Relaxed surfaces of TcTiO4 (P-421m)

Miller indices refer to the conventional cell with roughly a = 4.6 Å, c = 6.0 Å. A slab's termination, or an adsorbate's site, needn't be the most stable one. Unless it was free, the lattice is the bulk crystal's, which may come from another functional.

A (110) slab with CO added as an adsorbate (1 C, 49 O, 12 Tc and 12 Ti atoms, net moment 2 μB), relaxed in r2SCAN with the first 24 atoms held:
74
Lattice="6.5433 0 0 0 12.0517 0 0 0 23.8217" pbc="T T F"
O 1.631 3.743 6.135
O 1.631 0.742 6.181
O 1.632 6.829 6.172
O 1.631 9.827 6.184
Ti 1.632 2.346 7.213
O 3.663 2.321 7.233
O 6.144 2.32 7.233
Ti 1.632 8.272 7.232
O 3.663 8.356 7.241
O 6.144 8.355 7.241
O 3.667 11.258 7.212
O 6.139 11.258 7.21
O 3.658 5.233 7.265
O 6.147 5.232 7.262
Tc 1.632 11.316 7.268
Tc 4.903 0.764 7.381
Tc 1.631 5.282 7.359
Tc 4.903 6.795 7.392
Ti 4.903 3.75 7.608
Ti 4.904 9.782 7.599
O 1.632 0.66 8.69
O 1.631 3.697 8.688
O 1.631 6.83 8.671
O 1.631 9.866 8.715
O 4.904 0.764 9.283
O 4.904 6.793 9.291
O 4.905 3.731 9.392
O 4.904 9.78 9.39
Ti 1.632 3.701 10.648
Tc 1.633 0.708 10.664
Ti 4.904 2.079 10.696
O 0.314 2.255 10.668
O 2.951 2.256 10.667
O 0.354 5.239 10.664
O 2.91 5.238 10.663
Tc 4.904 5.327 10.656
Tc 1.633 6.776 10.665
Ti 4.905 8.176 10.656
O 0.311 8.303 10.664
O 2.953 8.303 10.663
Ti 1.632 9.771 10.651
O 0.326 11.275 10.665
O 2.939 11.273 10.665
Tc 4.904 11.386 10.676
O 4.904 3.737 11.923
O 4.904 9.766 11.932
O 4.903 6.793 12.026
O 4.903 0.769 12.095
O 1.633 0.653 12.637
O 1.632 3.696 12.648
O 1.632 9.872 12.619
O 1.632 6.831 12.661
Ti 4.904 3.754 13.703
Ti 4.904 9.774 13.712
Tc 4.904 6.794 13.929
Tc 1.632 5.285 13.97
Tc 1.632 11.312 14.049
Tc 4.904 0.762 14.07
O 3.658 2.334 14.082
O 6.15 2.334 14.079
Ti 1.633 2.36 14.104
O 3.658 5.235 14.06
O 6.148 5.234 14.061
Ti 1.632 8.276 14.101
O 3.663 8.358 14.081
O 6.145 8.357 14.081
O 3.658 11.249 14.106
O 6.149 11.248 14.105
O 1.631 0.733 15.149
O 1.631 3.742 15.2
O 1.632 6.833 15.161
O 1.631 9.827 15.152
C 4.906 0.777 16.154
O 4.906 0.785 17.281

A (110) slab with CO added as an adsorbate (1 C, 49 O, 12 Tc and 12 Ti atoms, net moment 4 μB), relaxed in r2SCAN with the first 24 atoms held:
74
Lattice="6.5433 0 0 0 12.0517 0 0 0 23.8217" pbc="T T F"
O 1.631 3.743 6.135
O 1.631 0.742 6.181
O 1.632 6.829 6.172
O 1.631 9.827 6.184
Ti 1.632 2.346 7.213
O 3.663 2.321 7.233
O 6.144 2.32 7.233
Ti 1.632 8.272 7.232
O 3.663 8.356 7.241
O 6.144 8.355 7.241
O 3.667 11.258 7.212
O 6.139 11.258 7.21
O 3.658 5.233 7.265
O 6.147 5.232 7.262
Tc 1.632 11.316 7.268
Tc 4.903 0.764 7.381
Tc 1.631 5.282 7.359
Tc 4.903 6.795 7.392
Ti 4.903 3.75 7.608
Ti 4.904 9.782 7.599
O 1.632 0.66 8.69
O 1.631 3.697 8.688
O 1.631 6.83 8.671
O 1.631 9.866 8.715
O 4.905 0.762 9.272
O 4.905 6.79 9.304
O 4.904 3.716 9.39
O 4.905 9.786 9.378
Tc 4.904 5.285 10.649
Tc 1.634 0.706 10.666
Ti 4.906 2.091 10.675
O 0.309 2.251 10.658
O 2.957 2.253 10.658
Ti 1.633 3.691 10.675
O 0.352 5.239 10.654
O 2.912 5.237 10.652
Tc 1.633 6.78 10.662
O 0.315 8.314 10.657
O 2.95 8.313 10.655
Ti 1.634 9.772 10.673
O 0.325 11.285 10.662
O 2.941 11.283 10.659
Tc 4.905 11.374 10.655
Ti 4.905 8.246 10.752
O 4.904 3.724 11.9
O 4.903 6.808 11.927
O 4.904 9.783 11.929
O 4.903 0.757 12.057
O 1.636 0.668 12.642
O 1.63 3.692 12.624
O 1.635 6.826 12.646
O 1.636 9.883 12.604
Ti 4.896 3.764 13.711
Ti 4.909 9.765 13.756
Tc 4.907 0.763 13.954
O 3.643 5.182 14.009
O 6.162 5.186 14.016
Tc 1.631 5.27 13.95
O 3.654 8.389 14.045
O 6.165 8.396 14.037
Ti 1.63 2.329 14.118
O 3.663 2.312 14.088
O 6.146 2.312 14.088
Tc 4.909 6.787 14.116
Ti 1.636 8.268 14.082
Tc 1.636 11.313 14.068
O 3.668 11.265 14.124
O 6.144 11.263 14.123
O 1.631 6.82 15.136
O 1.638 9.826 15.143
O 1.631 0.739 15.156
O 1.633 3.74 15.18
C 4.919 6.784 16.034
O 4.927 6.79 17.176

A (110) slab with H2O added as an adsorbate (2 H, 49 O, 12 Tc and 12 Ti atoms, net moment 2 μB), relaxed in r2SCAN with the first 24 atoms held:
75
Lattice="6.5433 0 0 0 12.0517 0 0 0 23.8217" pbc="T T F"
O 1.631 3.743 6.135
O 1.631 0.742 6.181
O 1.632 6.829 6.172
O 1.631 9.827 6.184
Ti 1.632 2.346 7.213
O 3.663 2.321 7.233
O 6.144 2.32 7.233
Ti 1.632 8.272 7.232
O 3.663 8.356 7.241
O 6.144 8.355 7.241
O 3.667 11.258 7.212
O 6.139 11.258 7.21
O 3.658 5.233 7.265
O 6.147 5.232 7.262
Tc 1.632 11.316 7.268
Tc 4.903 0.764 7.381
Tc 1.631 5.282 7.359
Tc 4.903 6.795 7.392
Ti 4.903 3.75 7.608
Ti 4.904 9.782 7.599
O 1.632 0.66 8.69
O 1.631 3.697 8.688
O 1.631 6.83 8.671
O 1.631 9.866 8.715
O 4.916 0.762 9.284
O 4.918 6.797 9.308
O 4.914 3.732 9.395
O 4.914 9.783 9.382
Ti 1.638 3.713 10.636
O 2.954 8.313 10.646
Ti 1.639 9.763 10.58
Tc 1.64 0.705 10.671
Ti 4.909 2.131 10.67
O 0.328 2.259 10.684
O 2.953 2.253 10.664
O 0.367 5.239 10.686
O 2.917 5.236 10.656
Tc 4.911 5.353 10.675
Tc 1.649 6.779 10.669
Ti 4.913 8.12 10.718
O 0.33 8.311 10.676
O 0.341 11.258 10.687
O 2.937 11.263 10.665
Tc 4.909 11.357 10.664
O 4.896 3.724 11.932
O 4.891 9.779 11.944
O 4.909 0.766 12.048
O 4.885 6.817 12.069
O 1.684 9.812 12.65
O 1.656 0.636 12.654
O 1.678 3.715 12.669
O 1.69 6.85 12.683
Ti 4.91 3.785 13.72
Ti 4.923 9.783 13.736
Tc 4.926 0.788 13.948
Tc 1.661 5.282 13.945
Ti 1.665 8.461 13.917
O 6.197 5.218 13.989
O 6.208 8.411 14.005
O 3.675 2.33 14.117
O 6.174 2.337 14.092
Ti 1.648 2.405 14.15
O 3.682 5.238 14.083
Tc 4.961 6.803 14.112
O 3.685 8.374 14.146
O 3.686 11.292 14.142
O 6.163 11.283 14.118
Tc 1.655 11.406 14.114
O 1.653 9.867 15.144
O 1.64 0.786 15.217
O 1.642 3.782 15.228
O 1.57 6.85 15.247
H 0.787 6.803 15.828
O 5.259 6.736 16.028
H 4.654 7.289 16.536

A (110) slab with H2O added as an adsorbate (2 H, 49 O, 12 Tc and 12 Ti atoms), relaxed in r2SCAN with the first 24 atoms held:
75
Lattice="6.5433 0 0 0 12.0517 0 0 0 23.8217" pbc="T T F"
O 1.631 3.743 6.135
O 1.631 0.742 6.181
O 1.632 6.829 6.172
O 1.631 9.827 6.184
Ti 1.632 2.346 7.213
O 3.663 2.321 7.233
O 6.144 2.32 7.233
Ti 1.632 8.272 7.232
O 3.663 8.356 7.241
O 6.144 8.355 7.241
O 3.667 11.258 7.212
O 6.139 11.258 7.21
O 3.658 5.233 7.265
O 6.147 5.232 7.262
Tc 1.632 11.316 7.268
Tc 4.903 0.764 7.381
Tc 1.631 5.282 7.359
Tc 4.903 6.795 7.392
Ti 4.903 3.75 7.608
Ti 4.904 9.782 7.599
O 1.632 0.66 8.69
O 1.631 3.697 8.688
O 1.631 6.83 8.671
O 1.631 9.866 8.715
O 4.886 0.756 9.287
O 4.888 6.801 9.288
O 4.893 3.732 9.39
O 4.891 9.781 9.392
O 0.302 2.262 10.641
O 0.334 5.246 10.606
O 2.913 5.236 10.633
Tc 4.897 5.332 10.65
Ti 1.624 9.757 10.608
Tc 1.615 0.732 10.657
Ti 4.895 2.098 10.684
O 2.942 2.26 10.683
Ti 1.621 3.72 10.697
Tc 1.624 6.752 10.67
Ti 4.899 8.169 10.664
O 0.306 8.293 10.659
O 2.94 8.301 10.684
O 0.332 11.265 10.695
O 2.909 11.265 10.735
Tc 4.896 11.379 10.683
O 4.92 3.748 11.922
O 4.916 9.758 11.939
O 4.896 6.79 12.033
O 4.935 0.782 12.082
O 1.573 3.806 12.614
O 1.605 6.654 12.631
O 1.558 0.818 12.67
O 1.566 9.731 12.682
Ti 4.883 3.762 13.707
Ti 4.888 9.789 13.721
Tc 4.876 6.801 13.936
Tc 4.82 0.772 14.02
O 3.602 2.373 13.997
O 3.598 11.243 13.976
Tc 1.583 11.32 13.962
Ti 1.58 2.272 14.07
O 3.642 5.238 14.096
O 6.113 5.249 14.123
Tc 1.604 5.326 14.071
O 6.118 8.347 14.124
Ti 1.608 8.429 14.134
O 3.634 8.359 14.091
O 6.096 11.276 14.123
O 6.089 2.332 14.169
O 1.609 3.816 15.138
O 1.72 0.832 15.195
O 1.617 6.776 15.165
O 1.612 9.796 15.231
H 3.256 0.746 16.01
O 4.252 0.701 16.114
H 4.52 1.456 16.648

A (110) slab with H2O added as an adsorbate (2 H, 49 O, 12 Tc and 12 Ti atoms, net moment 2 μB), relaxed in r2SCAN with the first 24 atoms held:
75
Lattice="6.5433 0 0 0 12.0517 0 0 0 23.8217" pbc="T T F"
O 1.631 3.743 6.135
O 1.631 0.742 6.181
O 1.632 6.829 6.172
O 1.631 9.827 6.184
Ti 1.632 2.346 7.213
O 3.663 2.321 7.233
O 6.144 2.32 7.233
Ti 1.632 8.272 7.232
O 3.663 8.356 7.241
O 6.144 8.355 7.241
O 3.667 11.258 7.212
O 6.139 11.258 7.21
O 3.658 5.233 7.265
O 6.147 5.232 7.262
Tc 1.632 11.316 7.268
Tc 4.903 0.764 7.381
Tc 1.631 5.282 7.359
Tc 4.903 6.795 7.392
Ti 4.903 3.75 7.608
Ti 4.904 9.782 7.599
O 1.632 0.66 8.69
O 1.631 3.697 8.688
O 1.631 6.83 8.671
O 1.631 9.866 8.715
O 4.919 0.761 9.278
O 4.921 6.795 9.296
O 4.917 3.738 9.395
O 4.916 9.771 9.386
O 2.921 5.237 10.644
O 2.961 8.305 10.644
Ti 1.641 9.765 10.643
Tc 1.642 0.706 10.665
Ti 4.909 2.123 10.659
O 0.324 2.261 10.681
O 2.96 2.252 10.652
Ti 1.641 3.71 10.651
O 0.364 5.239 10.688
Tc 4.91 5.35 10.67
Tc 1.65 6.777 10.666
Ti 4.912 8.139 10.689
O 0.323 8.301 10.685
O 0.339 11.267 10.681
O 2.943 11.273 10.655
Tc 4.911 11.359 10.66
O 4.887 3.728 11.921
O 4.893 9.777 11.933
O 4.911 0.763 12.043
O 4.867 6.801 12.073
O 1.661 0.649 12.64
O 1.69 9.842 12.633
O 1.702 3.706 12.657
O 1.709 6.83 12.662
Ti 4.921 3.757 13.7
Ti 4.931 9.783 13.72
Tc 4.934 0.769 13.943
O 6.209 5.205 13.968
Tc 1.684 5.294 13.962
Tc 4.993 6.802 14.01
O 6.211 8.389 13.982
O 3.69 2.321 14.115
O 6.175 2.335 14.08
Ti 1.66 2.371 14.131
O 3.721 5.246 14.146
Ti 1.694 8.326 14.06
O 3.717 8.353 14.135
Tc 1.663 11.338 14.064
O 3.696 11.274 14.127
O 6.17 11.262 14.103
O 1.647 0.757 15.161
O 1.649 3.763 15.216
O 1.546 6.856 15.178
O 1.661 9.836 15.151
H 0.038 6.852 15.969
O 5.582 6.858 16.096
H 5.36 6.066 16.599

A (110) slab with H2O added as an adsorbate (2 H, 49 O, 12 Tc and 12 Ti atoms), relaxed in r2SCAN with the first 24 atoms held:
75
Lattice="6.5433 0 0 0 12.0517 0 0 0 23.8217" pbc="T T F"
O 1.631 3.743 6.135
O 1.631 0.742 6.181
O 1.632 6.829 6.172
O 1.631 9.827 6.184
Ti 1.632 2.346 7.213
O 3.663 2.321 7.233
O 6.144 2.32 7.233
Ti 1.632 8.272 7.232
O 3.663 8.356 7.241
O 6.144 8.355 7.241
O 3.667 11.258 7.212
O 6.139 11.258 7.21
O 3.658 5.233 7.265
O 6.147 5.232 7.262
Tc 1.632 11.316 7.268
Tc 4.903 0.764 7.381
Tc 1.631 5.282 7.359
Tc 4.903 6.795 7.392
Ti 4.903 3.75 7.608
Ti 4.904 9.782 7.599
O 1.632 0.66 8.69
O 1.631 3.697 8.688
O 1.631 6.83 8.671
O 1.631 9.866 8.715
O 4.915 0.747 9.29
O 4.914 6.819 9.295
O 4.914 3.733 9.391
O 4.916 9.779 9.396
O 2.961 2.264 10.65
O 2.929 5.246 10.606
O 0.348 5.25 10.628
Tc 4.908 5.34 10.645
Ti 1.641 9.754 10.606
Tc 1.644 0.732 10.652
Ti 4.91 2.128 10.654
O 0.318 2.26 10.671
Ti 1.637 3.727 10.71
Tc 1.644 6.756 10.669
Ti 4.912 8.201 10.692
O 0.325 8.303 10.682
O 2.959 8.301 10.659
O 0.354 11.267 10.729
O 2.931 11.268 10.703
Tc 4.911 11.348 10.696
O 4.902 3.748 11.926
O 4.893 0.778 12.038
O 4.895 6.788 12.02
O 4.898 9.767 11.989
O 1.657 3.833 12.605
O 1.672 6.678 12.638
O 1.683 0.814 12.668
O 1.687 9.717 12.666
Ti 4.914 3.744 13.717
Ti 4.936 9.773 13.835
Tc 4.922 0.768 13.934
Tc 4.92 6.769 13.921
Tc 1.659 11.311 13.949
O 6.194 8.288 13.985
O 6.196 11.302 13.955
Ti 1.651 2.224 14.106
O 3.678 2.332 14.109
O 6.166 2.333 14.069
O 3.681 5.222 14.128
O 6.158 5.22 14.094
Tc 1.649 5.298 14.073
O 3.686 8.334 14.144
Ti 1.651 8.382 14.071
O 3.675 11.268 14.07
O 1.639 3.804 15.14
O 1.634 0.796 15.174
O 1.632 6.767 15.155
O 1.547 9.758 15.222
O 5.403 9.929 16.033
H 6.386 9.863 16.018
H 5.081 9.233 16.614

A (110) slab with H2O added as an adsorbate (2 H, 49 O, 12 Tc and 12 Ti atoms, net moment 2 μB), relaxed in r2SCAN with the first 24 atoms held:
75
Lattice="6.5433 0 0 0 12.0517 0 0 0 23.8217" pbc="T T F"
O 1.631 3.743 6.135
O 1.631 0.742 6.181
O 1.632 6.829 6.172
O 1.631 9.827 6.184
Ti 1.632 2.346 7.213
O 3.663 2.321 7.233
O 6.144 2.32 7.233
Ti 1.632 8.272 7.232
O 3.663 8.356 7.241
O 6.144 8.355 7.241
O 3.667 11.258 7.212
O 6.139 11.258 7.21
O 3.658 5.233 7.265
O 6.147 5.232 7.262
Tc 1.632 11.316 7.268
Tc 4.903 0.764 7.381
Tc 1.631 5.282 7.359
Tc 4.903 6.795 7.392
Ti 4.903 3.75 7.608
Ti 4.904 9.782 7.599
O 1.632 0.66 8.69
O 1.631 3.697 8.688
O 1.631 6.83 8.671
O 1.631 9.866 8.715
O 4.911 0.762 9.284
O 4.913 6.797 9.307
O 4.911 3.731 9.394
O 4.911 9.783 9.382
Ti 1.634 3.714 10.636
Ti 1.636 9.762 10.579
Tc 1.636 0.705 10.672
Ti 4.905 2.132 10.671
O 0.324 2.258 10.681
O 2.949 2.253 10.668
O 0.363 5.238 10.681
O 2.914 5.236 10.659
Tc 4.908 5.354 10.674
Tc 1.645 6.778 10.668
Ti 4.911 8.119 10.719
O 0.327 8.311 10.673
O 2.951 8.313 10.65
O 0.338 11.259 10.682
O 2.934 11.263 10.668
Tc 4.906 11.356 10.664
O 4.897 3.725 11.932
O 4.892 9.779 11.944
O 4.906 0.765 12.048
O 4.889 6.816 12.07
O 1.668 9.812 12.648
O 1.645 0.636 12.656
O 1.663 3.714 12.668
O 1.676 6.849 12.682
Ti 4.903 3.785 13.721
Ti 4.919 9.781 13.737
Tc 4.916 0.787 13.948
Tc 1.649 5.278 13.945
Ti 1.657 8.458 13.911
O 6.185 5.218 14.004
O 6.198 8.408 14.016
O 3.666 2.33 14.113
O 6.163 2.335 14.098
Ti 1.639 2.402 14.15
O 3.669 5.234 14.072
Tc 4.945 6.801 14.116
O 3.672 8.376 14.135
O 3.677 11.292 14.141
O 6.154 11.283 14.125
Tc 1.647 11.404 14.117
O 1.644 9.867 15.142
O 1.635 0.787 15.218
O 1.634 3.78 15.229
O 1.576 6.85 15.247
H 0.801 6.812 15.833
O 5.201 6.742 16.034
H 4.547 7.243 16.535

A (110) slab (48 O, 12 Tc and 12 Ti atoms, net moment 2 μB), relaxed in r2SCAN with the first 24 atoms held:
72
Lattice="6.5433 0 0 0 12.0517 0 0 0 23.8217" pbc="T T F"
O 1.631 3.743 6.135
O 1.631 0.742 6.181
O 1.632 6.829 6.172
O 1.631 9.827 6.184
Ti 1.632 2.346 7.213
O 3.663 2.321 7.233
O 6.144 2.32 7.233
Ti 1.632 8.272 7.232
O 3.663 8.356 7.241
O 6.144 8.355 7.241
O 3.667 11.258 7.212
O 6.139 11.258 7.21
O 3.658 5.233 7.265
O 6.147 5.232 7.262
Tc 1.632 11.316 7.268
Tc 4.903 0.764 7.381
Tc 1.631 5.282 7.359
Tc 4.903 6.795 7.392
Ti 4.903 3.75 7.608
Ti 4.904 9.782 7.599
O 1.632 0.66 8.69
O 1.631 3.697 8.688
O 1.631 6.83 8.671
O 1.631 9.866 8.715
O 4.907 0.763 9.279
O 4.907 6.794 9.294
O 4.906 3.736 9.396
O 4.906 9.774 9.389
Tc 1.635 0.707 10.664
Ti 4.905 2.119 10.665
O 0.313 2.256 10.668
O 2.956 2.257 10.663
Ti 1.632 3.705 10.663
O 0.355 5.24 10.669
O 2.913 5.24 10.663
Tc 4.905 5.333 10.666
Tc 1.635 6.778 10.664
Ti 4.906 8.172 10.665
O 0.311 8.302 10.666
O 2.958 8.302 10.662
Ti 1.634 9.768 10.67
O 0.33 11.277 10.668
O 2.939 11.276 10.663
Tc 4.906 11.365 10.665
O 4.905 3.735 11.936
O 4.906 9.774 11.94
O 4.905 6.795 12.037
O 4.906 0.763 12.05
O 1.639 0.657 12.639
O 1.637 3.696 12.644
O 1.638 9.863 12.614
O 1.639 6.831 12.658
Ti 4.908 3.754 13.724
Ti 4.908 9.785 13.73
Tc 4.911 0.767 13.949
Tc 4.91 6.798 13.939
Tc 1.638 5.286 13.97
O 3.669 2.322 14.101
O 6.15 2.322 14.098
Ti 1.639 2.355 14.12
O 3.665 5.236 14.066
O 6.153 5.234 14.064
Ti 1.637 8.279 14.096
O 3.67 8.359 14.091
O 6.15 8.36 14.087
Tc 1.638 11.325 14.062
O 3.673 11.264 14.119
O 6.145 11.26 14.118
O 1.639 9.831 15.143
O 1.636 0.746 15.153
O 1.637 3.748 15.198
O 1.635 6.833 15.156
